Relaxed structures: amorphous In78Zn13Sn9 oxide

A learned potential made each cell by melting and quenching, and DFT then relaxed it at 0 K.

A cell of the glass, with its volume free (In32O61Sn4Zn5), relaxed in r2SCAN+rVV10:
102
Lattice="11.0301 0 0 0 11.0301 0 0 0 11.0301" pbc="T T T"
In 9.597 1.443 0.127
Sn 3.075 1.58 0.319
In 3.497 5.382 0.25
In 10.906 6.883 0.412
In 2.427 8.907 0.479
In 8.277 9.561 0.487
O 5.51 5.544 0.703
O 6.968 7.9 0.791
O 2.696 3.569 0.899
O 5.062 1.485 0.97
In 6.383 3.63 1.166
O 8.049 5.281 1.224
O 10.892 2.595 1.316
O 0.07 5.132 1.411
O 8.179 2.539 1.506
O 9.742 10.862 1.496
O 9.58 8.033 1.59
O 3.045 6.877 1.655
In 5.095 7.512 1.723
O 4.173 9.409 1.753
O 2.213 0.879 2.011
Zn 5.437 10.913 2.118
In 9.487 4.159 2.318
O 1.386 8.949 2.426
O 7.214 10.261 2.47
In 7.978 7.007 2.587
In 8.446 1.022 2.91
In 10.443 9.334 3.025
In 0.88 1.973 3.147
O 5.982 3.681 3.372
In 2.809 10.378 3.382
O 5.984 6.958 3.536
In 2.097 7.179 3.501
O 9.925 2.601 3.729
O 4.57 0.354 3.811
O 8.669 5.4 3.959
O 0.496 6.04 4.137
O 8.682 8.201 4.18
O 9.555 10.798 4.174
O 1.945 3.041 4.549
O 1.282 0.326 4.631
In 5.447 2.063 4.553
O 7.265 1.073 4.665
O 3.128 8.73 4.693
In 7.539 9.953 4.733
In 6.701 5.101 4.771
O 3.289 6.017 4.802
O 0.235 8.691 5.156
In 9.973 6.852 5.272
In 4.75 7.524 5.357
In 1.609 4.833 5.468
In 9.367 3.057 5.635
Zn 2.405 1.505 5.723
In 10.586 10.689 5.946
O 5.968 9.285 6.029
O 7.483 3.619 6.12
O 4.305 1.712 6.276
O 6.394 6.539 6.254
O 10.452 4.715 6.351
In 1.961 8.755 6.517
O 8.555 9.938 6.694
O 9.879 1.491 6.849
In 5.072 10.95 7.057
O 5.172 4.082 7.213
O 9.293 7.202 7.219
O 3.802 7.433 7.39
O 3.132 10.261 7.366
O 1.742 1.897 7.501
O 2.101 4.701 7.451
In 7.454 8.226 7.496
O 0.969 7.263 7.73
O 0.493 9.991 7.707
O 6.831 1.351 7.935
Zn 5.345 5.915 7.902
In 3.445 3.194 8.049
Sn 6.81 3.365 8.075
Zn 11.028 2.298 8.3
In 9.808 5.339 8.262
In 8.545 0.15 8.414
Sn 2.498 6.34 8.609
O 7.776 4.987 8.665
In 1.878 0.216 8.789
In 10.48 8.432 8.753
O 5.682 10.173 8.902
O 6.263 7.297 8.965
Zn 4.672 8.582 9.055
O 3.955 5.047 9.271
O 8.616 9.196 9.335
O 10.295 0.768 9.377
O 3.991 1.716 9.407
O 10.424 3.723 9.499
O 9.54 6.647 9.899
In 5.882 1.005 10.02
O 6.476 3.079 10.095
O 3.379 7.629 10.083
O 1.487 2.089 10.156
O 1.466 5.635 10.282
In 7.408 6.241 10.428
O 0.6 8.569 10.534
O 7.786 0.392 10.582
O 2.778 10.707 10.563
Sn 0.811 3.81 11

A cell of the glass, with its volume free (In32O60Sn3Zn6), relaxed in r2SCAN+rVV10:
101
Lattice="11.0761 0 0 0 11.0761 0 0 0 11.0761" pbc="T T T"
O 8.127 1.936 0.052
O 1.266 4.454 0.165
Zn 7.914 4.097 0.352
O 3.676 6.07 0.648
O 2.419 0.758 0.785
In 3.954 10.508 0.802
O 8.623 6.408 0.936
In 10.514 5.363 1.069
O 10.524 10.661 1.131
In 1.821 2.697 1.219
In 6.54 1.369 1.356
In 9.791 1.707 1.396
O 6.275 3.45 1.368
O 7.991 9.105 1.38
O 0.461 7.195 1.649
O 9.16 3.695 1.807
In 4.655 4.523 1.824
In 2.512 7.338 1.839
O 5.654 7.534 1.977
O 2.744 9.332 1.968
In 1.214 10.822 2.416
O 5.183 0.112 2.483
O 0.47 1.9 2.563
In 7.733 7.327 2.642
O 8.19 0.832 2.659
O 3.197 3.299 2.672
In 9.156 9.911 2.886
Zn 5.555 9.229 2.991
O 10.758 5.094 3.189
O 2.31 6.011 3.435
Sn 0.362 6.847 3.808
O 9.679 7.941 3.767
In 9.029 4.171 3.887
O 4.867 5.06 3.862
O 10.744 10.668 3.923
O 7.284 9.145 3.976
O 2.187 0.356 4.232
O 7.932 5.981 4.24
In 4.201 0.59 4.332
O 1.577 8.363 4.389
Zn 0.551 1.897 4.509
Sn 3.079 4.37 4.489
In 8.058 1.313 4.684
O 4.444 9.473 4.657
O 7.122 3.299 4.831
O 9.786 2.524 4.881
O 6.078 0.608 5.413
O 1.516 3.475 5.392
In 6.287 5.353 5.367
O 4.006 2.437 5.536
In 3.357 7.736 5.467
In 0.897 10.064 5.542
O 10.837 6.276 5.729
In 9.06 7.411 5.778
In 6.25 9.568 5.823
O 2.879 5.741 6.033
O 5.435 7.253 5.953
O 8.718 0.308 6.312
O 0.722 0.962 6.424
In 6.015 2.439 6.527
O 10.58 8.914 6.748
Zn 9.977 1.862 6.884
In 2.395 2.099 6.943
In 1.045 5.069 6.876
O 7.786 8.639 6.91
O 5.427 4.403 7.05
O 2.328 8.926 6.956
O 7.851 6.017 7.051
O 8.066 2.742 7.559
O 10.538 3.798 7.586
O 5.303 9.409 7.802
In 9.13 10.041 7.825
In 6.271 7.332 7.886
In 8.703 4.624 8.304
In 0.719 8.217 8.342
O 3.195 0.862 8.42
O 2.077 3.685 8.377
In 3.382 9.88 8.49
O 10.034 0.799 8.74
O 5.764 2.225 8.671
O 1.26 6.287 8.699
Sn 5.432 4.232 9.027
In 7.883 1.459 9.165
O 4.672 6.171 9.165
O 7.767 10.516 9.356
In 0.231 3.383 9.502
O 10.101 8.883 9.499
O 1.632 9.642 9.614
Zn 6.055 9.911 9.641
Zn 4.19 1.71 9.81
O 7.129 4.796 9.783
O 6.907 7.855 9.825
In 2.695 5.285 9.861
O 9.752 4.612 10.182
In 0.145 10.932 10.225
O 4.059 3.634 10.419
O 4.372 9.077 10.388
O 5.403 0.534 10.824
In 8.74 8.173 10.815
O 0.235 1.91 10.892
In 5.298 7.274 10.996

A cell of the glass, with its volume free (In32O61Sn4Zn5), relaxed in r2SCAN+rVV10:
102
Lattice="11.0051 0 0 0 11.0051 0 0 0 11.0051" pbc="T T T"
In 7.835 1.599 0.094
O 0.133 5.63 0.092
O 1.108 2.8 0.158
O 7.221 10.449 0.288
In 9.226 4.746 0.377
Zn 9.103 9.935 0.408
In 4.806 3.71 0.494
In 0.364 7.714 0.459
O 5.844 1.834 0.73
O 9.633 0.823 0.979
In 2.526 1.35 0.959
O 3.765 7.364 1.048
In 1.578 4.48 1.3
O 6.259 5.005 1.257
Sn 5.596 6.867 1.442
In 5.601 10.884 1.53
O 8.278 3.194 1.573
O 9.955 8.798 1.718
O 1.604 8.463 2.026
O 3.311 3.284 2.145
O 6.824 8.221 2.08
O 9.074 5.709 2.251
In 9.462 1.951 2.736
O 2.383 0.422 2.793
O 0.193 3.249 2.761
O 1.388 5.685 2.95
In 0.573 9.893 2.919
In 7.366 4.469 3.025
In 2.804 7.166 3.033
In 8.565 7.636 3.087
O 4.608 6.07 3.229
O 5.508 10.794 3.498
O 10.865 0.668 3.558
In 10.617 4.966 3.843
In 1.433 2.099 4.007
O 6.143 3.045 4.033
In 4.207 3.787 3.994
Zn 3.858 0.322 4.213
O 8.284 0.923 4.177
O 7.044 6.141 4.314
O 8.726 9.214 4.474
O 8.782 3.715 4.554
Zn 6.967 10.067 4.608
O 9.693 6.548 4.721
O 3.283 2.11 4.924
O 0.523 9.433 5.018
In 5.178 6.814 5.216
O 2.94 7.386 5.202
In 10.028 0.144 5.413
Sn 7.414 2.19 5.458
O 0.797 4.194 5.499
O 5.816 8.724 5.524
O 3.989 4.974 5.669
O 0.693 1.516 5.921
In 9.99 8.175 5.932
O 3.344 10.505 5.897
In 8.111 5.495 5.993
O 6.654 0.406 6.341
In 2.079 8.879 6.44
In 2.042 5.688 6.499
O 9.129 1.752 6.753
O 6.786 3.56 6.785
Sn 10.827 3.106 7.002
O 0.689 7.297 7.049
In 2.493 1.123 7.058
O 6.218 6.168 7.125
In 5.103 9.829 7.086
O 9.636 9.927 7.055
O 8.817 7.078 7.325
O 9.35 4.433 7.369
In 4.94 4.487 7.508
O 3.616 2.801 7.805
O 1.452 10.211 8.019
In 8.091 10.999 7.987
O 0.784 4.693 8.16
O 3.301 5.597 8.243
O 3.77 8.554 8.275
O 4.018 0.176 8.417
O 0.89 2.081 8.444
O 6.774 9.331 8.459
In 10.364 6.215 8.619
In 7.82 3.651 8.683
In 7.214 7.197 8.685
Zn 10.744 9.532 8.703
O 7.128 1.522 9.062
In 5.072 1.776 9.153
In 2.25 3.672 9.319
O 5.772 3.862 9.439
O 8.376 5.601 9.643
Sn 2.78 9.897 9.599
O 9.54 10.849 9.592
O 10.125 8.02 9.747
In 3.586 6.886 9.874
O 9.267 2.967 10.068
O 1.913 8.132 10.106
In 10.853 1.394 10.209
Zn 5.948 9.339 10.22
O 5.785 7.321 10.3
O 3.567 2.275 10.46
O 1.479 10.995 10.744
O 3.119 4.96 10.856
O 4.341 10.196 10.97

A cell of the glass, with its volume free (In32O61Sn4Zn5), relaxed in r2SCAN+rVV10:
102
Lattice="10.9928 0 0 0 10.9928 0 0 0 10.9928" pbc="T T T"
O 4.179 9.684 0.114
Sn 9.251 8.992 0.241
O 2.282 1.138 0.396
In 6.153 10.332 0.381
In 3.979 5.295 0.539
O 5.17 1.242 0.706
In 7.077 6.425 0.744
O 5.879 4.419 0.803
O 5.016 7.025 1.106
In 0.519 0.492 1.18
O 8.085 10.52 1.177
In 9.368 3.471 1.252
Zn 1.342 4.215 1.293
In 1.34 7.535 1.343
O 10.849 9.555 1.391
O 8.415 7.778 1.571
O 7.518 2.483 1.905
O 2.528 5.635 2.047
In 3.713 1.638 2.087
O 10.098 1.672 2.078
O 8.341 5.157 2.135
O 2.084 2.843 2.575
O 10.878 4.204 2.648
In 6.558 4.189 2.811
O 2.591 8.51 2.813
In 8.308 0.778 2.893
O 0.119 7.304 3.051
O 6.024 9.012 3.102
In 4.439 7.575 3.173
O 0.945 0.229 3.345
O 4.69 3.27 3.357
Zn 7.768 8.226 3.367
In 10.679 9.374 3.498
O 5.89 6.117 3.622
In 9.941 5.659 3.75
O 4.04 0.472 3.803
In 2.955 4.372 3.841
In 0.243 2.379 3.862
O 8.767 9.841 4.077
In 2.519 10.132 4.295
O 6.874 0.867 4.494
O 9.456 1.473 4.719
Zn 1.505 7.297 4.7
In 5.613 10.249 4.716
Zn 5.69 2.395 4.821
O 3.174 6.242 4.779
O 8.543 6.917 4.785
O 7.156 3.837 4.858
O 10.262 3.951 5.188
O 0.821 9.084 5.199
O 1.831 3.123 5.272
O 4.11 8.91 5.27
In 6.847 5.889 5.445
O 0.172 6.233 5.601
In 8.574 10.988 5.927
In 8.698 3.04 6.073
O 2.376 10.874 6.368
In 2.831 1.843 6.538
O 4.837 2.13 6.48
In 0.743 4.506 6.712
O 6.805 10.142 6.687
O 5.466 5.287 6.834
In 3.741 6.5 6.88
In 9.587 6.863 6.856
Zn 3.69 9.403 7.204
In 0.673 9.973 7.21
O 10.055 0.251 7.392
O 7.956 1.629 7.419
O 8.358 4.644 7.449
O 2.722 4.71 7.408
O 7.529 7.054 7.436
O 2.233 7.799 7.439
O 10.468 8.415 7.834
In 5.964 1.181 7.937
O 4.898 8.023 8.033
O 10.9 3.115 8.095
In 6.929 8.854 8.332
O 10.955 5.884 8.355
O 4.555 10.732 8.386
Sn 6.649 5.28 8.487
O 2.746 1.935 8.637
In 3.853 3.816 8.852
O 5.878 3.273 8.954
Sn 9.035 0.862 9.145
Sn 0.95 7.629 9.066
In 9.65 4.477 9.249
O 1.577 9.698 9.158
O 4.852 5.731 9.502
O 8.792 9.79 9.458
O 6.978 0.671 9.75
In 1.083 2.546 9.787
In 3.111 10.976 9.854
O 7.927 5.591 10.004
In 4.441 7.884 10.11
O 10.758 0.925 10.195
O 8.628 2.761 10.179
O 6.622 8.392 10.357
O 2.419 7.126 10.506
O 2.765 3.853 10.658
O 10.734 7.596 10.733
In 6.596 2.566 10.905
O 10.96 4.005 10.907

A cell of the glass, with its volume free (In32O60Sn3Zn6), relaxed in r2SCAN+rVV10:
101
Lattice="10.9012 0 0 0 10.9012 0 0 0 10.9012" pbc="T T T"
O 10.487 3.841 0.033
O 7.593 4.023 0.159
O 0.353 0.804 0.318
O 8.466 1.45 0.424
In 3.648 7.268 0.487
In 1.663 4.597 0.63
O 5.675 1.018 0.838
O 3.834 3.858 0.828
O 10.068 9.502 0.796
O 10.343 6.813 0.945
In 3.739 1.842 1.1
In 8.977 5.223 1.076
O 5.284 6.002 1.502
Sn 1.116 10.161 1.459
In 10.187 2.186 1.611
Sn 8.837 8.154 1.596
In 5.072 10.019 1.639
O 2.458 6.155 1.737
O 2.942 0.093 1.98
Zn 7.207 1.81 1.977
O 7.003 9.073 2.093
O 1.141 3.2 2.248
O 9.291 3.848 2.698
O 8.168 6.52 2.699
O 4.209 8.34 2.659
In 4.446 4.457 2.784
O 0.209 0.612 2.888
O 1.027 8.812 2.935
O 6.31 3.172 2.975
In 6.076 7.14 3.037
O 3.817 2.377 3.295
O 8.147 0.817 3.449
In 1.994 6.998 3.52
O 9.136 8.93 3.634
O 5.5 10.839 3.58
In 1.944 1.612 3.693
Sn 7.352 9.951 3.979
In 0.137 4.131 4.054
O 2.911 5.094 4.099
In 7.692 4.245 4.252
O 5.739 5.433 4.283
O 0.234 6.145 4.293
Zn 9.51 7.135 4.434
In 0.032 10.021 4.424
In 3.949 9.523 4.487
In 5.243 1.852 4.729
O 6.217 8.394 4.788
O 2.089 10.696 4.816
O 1.299 2.854 5.205
O 2.9 7.887 5.209
Zn 8.527 1.486 5.291
O 9.482 3.247 5.292
O 8.334 5.969 5.486
O 6.925 2.694 5.617
In 4.036 5.143 5.76
O 4.495 0.156 5.949
O 10.614 8.483 5.87
O 10.143 0.383 6.012
O 7.646 10.473 5.988
Zn 6.762 7.128 6.209
O 4.437 3.175 6.524
Zn 2.563 0.104 6.654
In 10.859 2.299 6.727
In 1.515 7.883 6.787
O 5.612 5.747 7.002
O 2.75 6.096 7.244
In 9.303 9.563 7.186
In 6.024 10.38 7.26
In 9.251 5.998 7.386
In 6.461 3.74 7.452
O 1.891 1.6 7.629
O 8.041 7.849 7.601
O 10.552 4.176 7.794
O 2.398 9.453 7.819
O 5.275 8.586 7.965
O 0.11 6.894 8.138
Zn 4.356 6.863 8.072
O 7.598 2.133 8.308
In 3.716 2.404 8.389
O 7.902 4.92 8.466
In 1.351 5.159 8.469
O 4.912 0.562 8.627
O 10.136 1.598 8.772
O 10.384 9.461 8.957
O 7.463 10.264 9.22
O 5.362 3.26 9.327
In 8.994 3.352 9.386
O 2.182 3.589 9.55
In 6.699 8.172 9.49
In 3.464 10.006 9.48
In 1.098 1.802 9.607
In 6.534 1.305 9.848
O 4.995 6.532 9.831
O 1.858 6.319 10.143
In 0.28 7.845 10.145
In 9.406 10.858 10.13
O 2.99 1.066 10.188
In 5.713 4.791 10.71
O 4.819 9.025 10.741
O 7.941 7.359 10.861
O 1.982 9.012 10.887

A cell of the glass, with its volume free (In32O61Sn4Zn5), relaxed in r2SCAN+rVV10:
102
Lattice="10.9732 0 0 0 10.9732 0 0 0 10.9732" pbc="T T T"
In 10.033 3.148 0.14
In 6.766 4.261 0.092
In 3.42 9.409 0.22
O 10.21 9.952 0.151
In 3.967 2.068 0.445
O 10.093 7.186 0.581
Zn 7.486 1.398 0.734
In 8.33 9.147 0.727
O 8.697 4.774 0.786
O 1.673 8.636 1.059
O 3.893 0.205 1.228
O 0.311 4.217 1.472
O 5.899 5.097 1.734
Sn 5.274 7.008 1.66
O 9.172 1.935 1.784
In 2.344 4.556 1.837
O 7.184 7.697 1.829
In 0.436 10.201 2.016
O 3.86 3.074 2.223
In 10.024 5.812 2.246
O 4.438 8.763 2.161
O 6.327 1.797 2.437
O 3.491 6.22 2.361
O 1.31 1.044 2.466
In 5.466 10.629 2.477
Zn 2.348 7.737 2.697
O 7.524 10.351 2.662
O 9.875 9.027 2.838
In 10.878 2.548 3.009
In 5.648 3.749 3.313
O 0.796 6.527 3.283
In 8.097 1.289 3.571
In 3.012 1.814 3.692
O 1.709 3.583 3.71
In 7.975 8.554 3.732
O 9.85 4.28 3.819
O 1.504 9.148 3.811
O 9.014 6.718 4.085
O 4.412 0.036 4.262
O 10.006 1.184 4.497
O 6.358 5.564 4.485
O 7.385 3.117 4.595
In 10.773 8.098 4.572
O 6.259 8.614 4.794
O 4.411 2.983 4.891
Sn 8.287 4.955 4.898
In 1.368 5.279 4.858
In 2.622 10.154 5.179
O 1.966 1.115 5.301
O 7.109 0.442 5.444
O 3.28 6.007 5.583
In 5.29 6.92 5.711
O 9.204 9.11 5.688
Sn 5.57 10.126 5.945
In 6.038 2.2 6.016
O 4.047 8.713 5.961
O 0.675 6.933 6.15
Zn 9.098 0.061 6.154
In 0.395 2.045 6.164
Zn 3.748 4.26 6.304
O 0.83 4.076 6.471
O 8.946 4.859 6.766
O 4.41 0.525 6.96
O 5.633 4.073 6.976
O 9.589 1.679 7.097
In 2.51 7.61 7.139
O 1.859 9.621 7.07
O 6.897 7.073 7.2
In 8.502 8.418 7.619
In 10.879 5.6 7.667
O 6.611 9.693 7.693
O 1.234 1.255 8.009
O 6.808 1.986 7.995
Zn 6.537 5.42 8.033
O 4.337 6.905 7.951
O 3.128 4.051 8.138
In 8.753 3.159 8.175
O 9.232 10.3 8.326
Sn 2.864 10.929 8.315
O 9.99 7.269 8.647
In 5.002 2.971 8.742
In 7.426 0.258 8.986
O 1.666 6.787 9.022
In 5.636 8.208 8.995
O 10.653 4.086 9.142
In 1.648 3.016 9.221
O 7.887 4.712 9.259
O 4.222 9.741 9.306
O 3.496 1.616 9.431
In 10.719 0.353 9.485
O 5.377 4.91 9.646
In 3.467 5.746 9.583
O 1.577 10.057 9.737
O 8.8 1.809 9.931
O 7.575 7.98 9.874
In 8.851 6.308 10.175
In 0.496 8.223 10.243
O 0.629 1.858 10.649
O 5.939 2.401 10.694
O 2.819 4.073 10.817
O 4.52 7.378 10.766
O 7.027 10.631 10.925
